Relaxed surfaces of LaCaAgS3 (Pnma)

Miller indices refer to the conventional cell with roughly a = 10.4 Å, b = 4.0 Å, c = 13.3 Å. A slab's termination, or an adsorbate's site, needn't be the most stable one. Unless it was free, the lattice is the bulk crystal's, which may come from another functional.

A (101) slab (8 Ag, 8 Ca, 8 La and 24 S atoms), relaxed in r2SCAN:
48
Lattice="4.0208 0 0 0 16.7867 0 0 0 31.8425" pbc="T T F"
Ag 3.016 15.109 7.964
S 3.016 0.799 8.457
S 1.005 13.653 8.539
S 1.005 9.6 8.919
S 1.005 5.446 9.268
Ca 3.016 7.55 9.493
La 3.016 3.353 9.623
La 3.016 11.876 9.665
Ca 1.005 16.374 9.992
S 1.005 2.259 11.319
Ag 1.005 9.402 11.406
S 3.016 15.317 11.832
S 1.005 11.908 11.864
Ag 3.016 0.998 12.196
S 3.016 8.199 12.412
S 3.016 4.84 13.517
Ca 3.016 10.905 13.582
La 1.005 15.437 14.033
Ca 1.005 2.853 14.079
La 1.005 6.959 14.179
S 3.016 0.852 14.722
S 3.016 13.498 14.941
S 1.005 9.765 15.361
Ag 1.005 12.263 15.826
Ag 3.016 4.524 16.016
S 3.016 7.021 16.482
S 1.005 3.288 16.902
S 1.005 15.935 17.12
La 3.016 9.828 17.663
La 3.016 1.35 17.81
Ca 3.016 13.934 17.764
Ca 1.005 5.882 18.261
S 1.005 11.947 18.326
S 1.005 8.588 19.43
Ag 1.005 15.788 19.647
S 1.005 1.47 20.011
S 3.016 4.879 19.978
Ag 3.016 7.384 20.436
S 3.016 14.528 20.524
Ca 3.016 0.413 21.85
La 1.005 4.911 22.178
La 1.005 13.433 22.219
Ca 1.005 9.237 22.35
S 3.016 11.34 22.574
S 3.016 7.187 22.923
S 3.016 3.133 23.304
S 1.005 15.988 23.385
Ag 1.005 1.678 23.878

A (012) slab (16 Ag, 16 Ca, 16 La and 48 S atoms), relaxed in r2SCAN with the first 39 atoms held:
96
Lattice="10.3729 0 0 0 15.4552 0 0 0 30.1001" pbc="T T F"
S 7.913 8.9 12.328
S 9.919 12.666 12.269
S 6.231 12.752 12.321
Ag 2.366 2.123 12.907
Ca 0.219 9.9 12.937
La 7.468 6.091 12.97
Ag 7.552 2.467 13.116
Ca 5.405 10.145 13.087
La 2.281 13.954 13.053
S 1.045 7.292 13.703
S 2.727 11.145 13.696
S 4.732 7.378 13.755
S 7.646 0.126 14.044
S 5.641 3.893 13.985
S 9.328 3.979 14.038
Ag 2.82 8.805 14.624
Ca 4.968 1.126 14.654
La 8.092 12.772 14.687
Ca 10.154 1.371 14.803
La 2.905 5.18 14.77
Ag 8.007 9.148 14.833
S 2.46 2.372 15.413
S 4.142 13.974 15.419
S 0.454 14.06 15.472
S 9.919 10.574 15.702
S 7.913 6.807 15.761
S 6.231 10.66 15.755
Ag 2.366 0.031 16.341
La 7.468 3.999 16.404
Ca 0.219 7.808 16.371
Ca 5.405 8.053 16.52
La 2.281 11.862 16.487
Ag 7.552 0.374 16.55
S 1.045 5.2 17.136
S 2.727 9.053 17.13
S 4.732 5.286 17.189
S 5.641 1.801 17.419
S 9.328 1.887 17.472
S 7.646 13.489 17.478
La 8.336 1.226 8.127
Ag 7.968 13.056 8.279
S 4.13 2.295 8.648
S 0.229 2.657 8.612
S 8.192 10.712 8.703
S 9.997 14.588 8.811
S 6.373 14.763 8.902
Ag 2.342 3.83 9.326
La 2.181 0.566 9.637
Ca 0.303 11.867 9.614
Ag 7.437 4.559 9.809
La 7.362 8.194 9.76
Ca 5.307 12.312 9.765
S 2.714 13.184 10.151
S 1.041 9.264 10.388
S 4.865 9.534 10.371
S 5.536 6.035 10.507
S 7.584 2.209 10.596
S 9.186 6.106 10.569
Ca 4.881 3.187 11.114
Ag 2.83 10.836 11.124
Ag 7.981 11.268 11.185
Ca 10.125 3.539 11.277
La 8.116 14.806 11.335
La 2.988 7.379 11.361
S 2.413 4.502 11.827
S 4.101 0.558 12.034
S 0.425 0.705 12.055
Ca 4.99 14.439 18.05
La 2.93 3.088 18.179
Ag 2.815 6.662 18.228
Ca 10.125 14.748 18.199
Ag 7.995 7.108 18.348
La 7.983 10.658 18.461
S 2.451 0.202 18.778
S 4.139 11.817 18.936
S 0.418 11.952 19.003
S 10.013 8.432 19.117
S 6.109 8.56 19.121
S 7.907 4.729 19.32
Ca 0.168 5.621 19.724
La 2.144 9.61 19.692
La 7.385 1.907 19.787
Ca 5.456 5.945 19.86
Ag 2.358 13.325 19.876
Ag 7.585 13.924 20.052
S 1.139 3.098 20.559
S 4.766 3.18 20.651
S 2.833 7.087 20.737
S 5.521 15.253 20.742
S 9.414 0.054 20.784
Ag 2.843 4.713 21.244
S 7.66 11.69 21.196
La 2.902 0.904 21.351
Ca 5.041 12.674 21.417
Ca 10.108 13.033 21.559
S 2.451 13.64 22.359

A (213) slab (16 Ag, 16 Ca, 16 La and 48 S atoms), relaxed in r2SCAN with the first 48 atoms held:
96
Lattice="13.1249 0 0 -5.7344 16.2812 0 0 0 27.6843" pbc="T T F"
La -0.852 7.154 11.802
S -2.249 13.486 11.902
S 1.752 12.627 11.97
S 11.393 4.39 12.102
S 7.648 5.052 12.136
La 3.336 15.07 12.112
S 1.85 8.428 12.169
Ag 0.447 10.501 12.323
Ca 3.735 10.544 12.361
S 11.746 0.158 12.521
Ag 10.235 2.197 12.549
Ca -2.828 10.777 12.53
Ca 6.947 2.247 12.579
Ag 7.009 10.827 12.559
S 5.498 12.867 12.587
Ca 0.385 2.48 12.747
Ag 3.673 2.524 12.785
S 2.27 4.596 12.94
S 9.597 7.972 12.972
S 5.851 8.634 13.006
La -4.951 14.235 12.997
S 2.367 0.398 13.139
S 0.634 15.819 13.206
La 4.972 5.871 13.307
La 9.809 5.293 14.378
S -0.711 10.766 14.546
S 8.412 11.626 14.478
S 8.93 2.53 14.678
S 5.184 3.191 14.712
S -0.614 6.568 14.745
La 0.873 13.21 14.688
Ag -2.017 8.64 14.9
Ca 1.271 8.684 14.937
Ag 7.772 0.337 15.125
Ca 7.834 8.917 15.106
Ag 4.546 8.966 15.135
S 3.549 14.578 15.097
Ca 4.484 0.386 15.155
S 3.035 11.006 15.163
Ca 11.046 0.619 15.323
Ag 1.209 0.663 15.361
S -0.194 2.735 15.516
S 7.134 6.112 15.548
S 3.388 6.774 15.582
La 5.71 12.375 15.573
S 7.294 14.818 15.715
S -1.829 13.959 15.782
La 2.508 4.01 15.883
S 1.029 11.378 8.042
S 10.778 2.934 8.139
Ag -0.776 4.565 8.8
Ag 2.738 12.822 8.82
S 0.62 6.394 9.395
La 1.696 9.056 9.388
S 4.278 14.55 9.378
La 11.547 0.687 9.614
S 4.435 10.149 9.707
Ca 6.041 12.541 9.869
S -5.19 14.794 9.937
S 0.979 2.103 10.028
Ca -0.329 12.38 10.109
Ca 9.394 3.943 10.183
Ca 2.522 4.436 10.212
S 8.131 10.582 10.24
Ag -3.83 12.71 10.153
S 4.473 6.409 10.27
Ag 5.881 4.387 10.439
La 6.455 8.348 10.372
La 2.885 0.139 10.475
S 4.749 2.222 10.454
S -1.098 9.739 10.49
S 8.77 1.331 10.723
S 6.011 9.833 16.961
S 2.754 1.425 17.194
Ag 8.9 6.777 17.246
S -3.093 8.942 17.23
La -1.229 11.025 17.209
La 8.326 2.816 17.312
S 6.65 0.582 17.444
S 10.308 4.755 17.414
Ca -0.866 6.728 17.472
Ca 5.387 7.221 17.501
Ag -0.248 14.736 17.531
Ca -3.749 15.065 17.575
S 0.677 9.06 17.656
S 1.112 12.651 17.747
Ca 3.006 14.904 17.815
S 10.347 1.015 17.978
La 3.234 10.477 18.07
La -0.04 2.108 18.296
S 1.037 4.77 18.289
S 4.769 12.895 18.306
Ag 2.432 6.599 18.884
Ag 6.309 14.623 18.864
S 4.003 8.23 19.545
S -5.107 16.067 19.642
